Relaxed structures from a DFT study of the reaction C4H12NOSi* + H* → C4H13NOSi at a full inhibitor layer of bis(dimethylamino)dimethylsilane (bound by SiMe2(NMe2)2 + H* → SiC4H12N* + C2H7N; 1.4 per nm²) on Cu2O(100) with 5.6 bridging OH per nm² (a model of copper's native oxide)

They can include metastable forms and reference structures, such as a clean host or a free molecule. Learned potentials proposed many of the starting structures, and made any amorphous part.

A slab (C4Cu64H25NO39Si), relaxed in r2SCAN+rVV10 with the first 56 atoms held:
134
Lattice="11.9648 0 0 0 11.9648 0 0 0 27.5" pbc="T T F"
H 2.984 0.804 6.008
H 8.967 0.816 6.012
H 5.975 3.802 6.002
H 11.955 3.81 6.005
H 2.991 6.791 6.003
H 8.97 6.787 6
H 5.982 9.79 6.003
H 11.963 9.783 6.015
O 5.976 2.989 6.521
O 11.957 2.994 6.521
O 2.989 5.976 6.522
O 8.971 5.975 6.521
O 5.98 8.975 6.521
O 11.962 8.967 6.53
O 2.984 11.954 6.526
O 8.966 11.963 6.525
Cu 1.565 0.014 7.71
Cu 4.402 0.014 7.711
Cu 7.549 0.019 7.711
Cu 10.384 0.017 7.71
Cu 1.411 3.013 7.706
Cu 4.558 3.011 7.706
Cu 7.394 3.013 7.707
Cu 10.54 3.014 7.707
Cu 1.57 6.001 7.706
Cu 4.406 5.999 7.708
Cu 7.552 5.999 7.706
Cu 10.388 6.001 7.708
Cu 1.416 8.988 7.714
Cu 4.563 8.997 7.706
Cu 7.397 8.995 7.708
Cu 10.542 8.988 7.713
O 5.975 0.001 8.656
O 2.984 2.989 8.651
O 8.967 2.991 8.653
O 5.98 5.982 8.652
O 11.962 5.983 8.652
O 2.992 8.972 8.655
O 8.968 8.971 8.656
O 11.957 11.963 8.655
Cu 2.983 1.487 9.713
Cu 5.978 1.505 9.71
Cu 8.969 1.488 9.714
Cu 11.959 1.503 9.708
Cu 2.985 4.491 9.708
Cu 5.98 4.481 9.716
Cu 8.97 4.493 9.71
Cu 11.96 4.482 9.714
Cu 2.989 7.469 9.715
Cu 5.978 7.486 9.708
Cu 8.969 7.469 9.718
Cu 11.961 7.485 9.71
Cu 2.986 10.476 9.71
Cu 5.977 10.463 9.717
Cu 8.969 10.476 9.71
Cu 11.958 10.46 9.715
O 9.029 -0.001 10.798
O 6.013 2.991 10.787
O 11.893 2.989 10.794
O 2.985 5.976 10.787
O 9.125 5.98 10.778
O 0.009 8.97 10.769
O 5.815 8.974 10.78
O 2.935 11.955 10.795
Cu 7.505 0.011 11.833
Cu 4.487 2.967 11.815
Cu 4.516 6.007 11.811
Cu 7.612 6.034 11.823
Cu 7.329 9.027 11.819
Cu 10.427 9.023 11.787
Cu 4.452 11.958 11.836
Cu 1.451 0.023 11.887
Cu 10.517 0.065 11.897
Cu 1.436 2.973 11.851
Cu 7.488 3.016 11.891
Cu 10.432 3.015 11.931
Cu 1.552 5.926 11.938
Cu 10.615 5.912 11.894
Cu 4.357 8.909 11.92
Cu 1.382 8.858 11.997
O 6.062 6.102 12.801
O 8.872 9.121 12.792
O 2.974 2.916 12.858
O 5.978 11.951 12.862
O 0.013 0.039 13.029
O 8.937 3.029 13.019
O 0.113 5.969 13.049
O 2.893 8.772 13.041
Cu 11.652 7.772 13.532
Cu 11.82 10.154 13.498
Cu 5.992 4.491 13.686
Cu 2.863 1.356 13.823
Cu 5.974 1.567 13.793
Cu 9.169 4.696 13.809
Cu 5.944 7.631 13.815
Cu 9.22 7.576 13.767
Cu 9.101 1.444 13.923
Cu 11.952 1.624 13.948
Cu 3.117 4.443 13.868
Cu 2.701 10.372 13.911
Cu 5.949 10.415 13.851
Cu 9.194 10.578 13.857
Cu 11.922 4.403 13.982
Cu 3.224 7.218 13.988
O 5.947 3.062 14.85
O 9.279 6.163 14.791
O 5.912 9.019 15.049
O 2.656 11.882 14.972
O 3.296 5.775 15.122
O 9.211 11.961 15.076
O 11.854 2.992 15.182
H 10.047 0.043 15.557
H 4.133 5.577 15.602
H 6.734 9.005 15.558
H 3.363 11.853 15.627
H 0.679 3.006 15.734
H 7.193 5.732 15.976
Si 5.96 3.229 16.485
H 8.403 3.593 16.671
H 6.048 6.878 16.689
H 7.994 1.881 16.802
H 3.733 2.172 16.771
C 6.506 5.89 16.813
H 5.058 1.005 16.904
N 5.456 4.867 16.858
C 7.683 2.888 17.098
C 4.733 2.012 17.186
H 7.104 5.907 17.735
H 4.138 6.098 17.933
H 3.736 4.384 17.98
C 4.564 5.092 17.995
H 7.752 2.955 18.187
H 4.664 2.041 18.275
H 5.083 5.008 18.961

A slab (C4Cu64H25NO39Si), relaxed in r2SCAN+rVV10 with the first 56 atoms held:
134
Lattice="11.9648 0 0 0 11.9648 0 0 0 27.5" pbc="T T F"
H 2.984 0.804 6.008
H 8.967 0.816 6.012
H 5.975 3.802 6.002
H 11.955 3.81 6.005
H 2.991 6.791 6.003
H 8.97 6.787 6
H 5.982 9.79 6.003
H 11.963 9.783 6.015
O 5.976 2.989 6.521
O 11.957 2.994 6.521
O 2.989 5.976 6.522
O 8.971 5.975 6.521
O 5.98 8.975 6.521
O 11.962 8.967 6.53
O 2.984 11.954 6.526
O 8.966 11.963 6.525
Cu 1.565 0.014 7.71
Cu 4.402 0.014 7.711
Cu 7.549 0.019 7.711
Cu 10.384 0.017 7.71
Cu 1.411 3.013 7.706
Cu 4.558 3.011 7.706
Cu 7.394 3.013 7.707
Cu 10.54 3.014 7.707
Cu 1.57 6.001 7.706
Cu 4.406 5.999 7.708
Cu 7.552 5.999 7.706
Cu 10.388 6.001 7.708
Cu 1.416 8.988 7.714
Cu 4.563 8.997 7.706
Cu 7.397 8.995 7.708
Cu 10.542 8.988 7.713
O 5.975 0.001 8.656
O 2.984 2.989 8.651
O 8.967 2.991 8.653
O 5.98 5.982 8.652
O 11.962 5.983 8.652
O 2.992 8.972 8.655
O 8.968 8.971 8.656
O 11.957 11.963 8.655
Cu 2.983 1.487 9.713
Cu 5.978 1.505 9.71
Cu 8.969 1.488 9.714
Cu 11.959 1.503 9.708
Cu 2.985 4.491 9.708
Cu 5.98 4.481 9.716
Cu 8.97 4.493 9.71
Cu 11.96 4.482 9.714
Cu 2.989 7.469 9.715
Cu 5.978 7.486 9.708
Cu 8.969 7.469 9.718
Cu 11.961 7.485 9.71
Cu 2.986 10.476 9.71
Cu 5.977 10.463 9.717
Cu 8.969 10.476 9.71
Cu 11.958 10.46 9.715
O 9.027 -0.001 10.798
O 6.008 2.991 10.787
O 11.894 2.99 10.794
O 2.976 5.976 10.788
O 9.128 5.979 10.78
O 0.009 8.97 10.768
O 5.824 8.973 10.779
O 2.937 11.955 10.795
Cu 7.506 0.009 11.837
Cu 4.483 2.966 11.816
Cu 4.511 6.005 11.808
Cu 7.613 6.028 11.82
Cu 7.336 9.023 11.818
Cu 10.43 9.021 11.795
Cu 4.452 11.958 11.837
Cu 1.452 0.021 11.885
Cu 10.516 0.058 11.896
Cu 1.436 2.972 11.851
Cu 7.484 3.01 11.889
Cu 10.431 3.01 11.928
Cu 1.545 5.929 11.943
Cu 10.607 5.915 11.91
Cu 4.366 8.911 11.916
Cu 1.389 8.86 11.994
O 6.061 6.104 12.793
O 8.873 9.099 12.8
O 2.971 2.914 12.861
O 5.978 11.958 12.866
O 0.013 0.04 13.026
O 8.936 3.011 13.014
O 2.905 8.772 13.036
O 0.107 5.974 13.059
Cu 11.665 7.782 13.542
Cu 11.835 10.155 13.504
Cu 5.992 4.497 13.682
Cu 2.866 1.353 13.825
Cu 5.972 1.574 13.795
Cu 9.164 4.673 13.812
Cu 9.214 7.549 13.768
Cu 5.949 7.633 13.808
Cu 9.094 1.427 13.922
Cu 11.959 1.621 13.949
Cu 3.113 4.442 13.868
Cu 2.712 10.37 13.909
Cu 5.956 10.421 13.853
Cu 9.194 10.562 13.858
Cu 11.919 4.406 13.987
Cu 3.226 7.218 13.985
O 5.944 3.072 14.849
O 9.263 6.135 14.797
O 5.923 9.02 15.045
O 2.668 11.878 14.974
O 3.291 5.775 15.12
O 9.208 11.945 15.076
O 11.864 2.99 15.18
H 10.045 0.029 15.556
H 4.127 5.577 15.602
H 6.744 9.005 15.552
H 3.379 11.848 15.624
H 0.69 3.006 15.731
H 7.175 5.757 15.989
Si 5.963 3.245 16.484
H 8.405 3.616 16.606
H 6.015 6.894 16.695
H 8.003 1.913 16.833
H 3.75 2.163 16.779
C 6.481 5.91 16.821
H 5.089 1.011 16.914
N 5.44 4.877 16.857
C 7.695 2.932 17.082
C 4.753 2.016 17.192
H 7.073 5.931 17.747
H 4.112 6.096 17.933
H 3.713 4.38 17.961
C 4.539 5.09 17.989
H 7.786 3.057 18.165
H 4.686 2.049 18.281
H 5.051 4.998 18.958
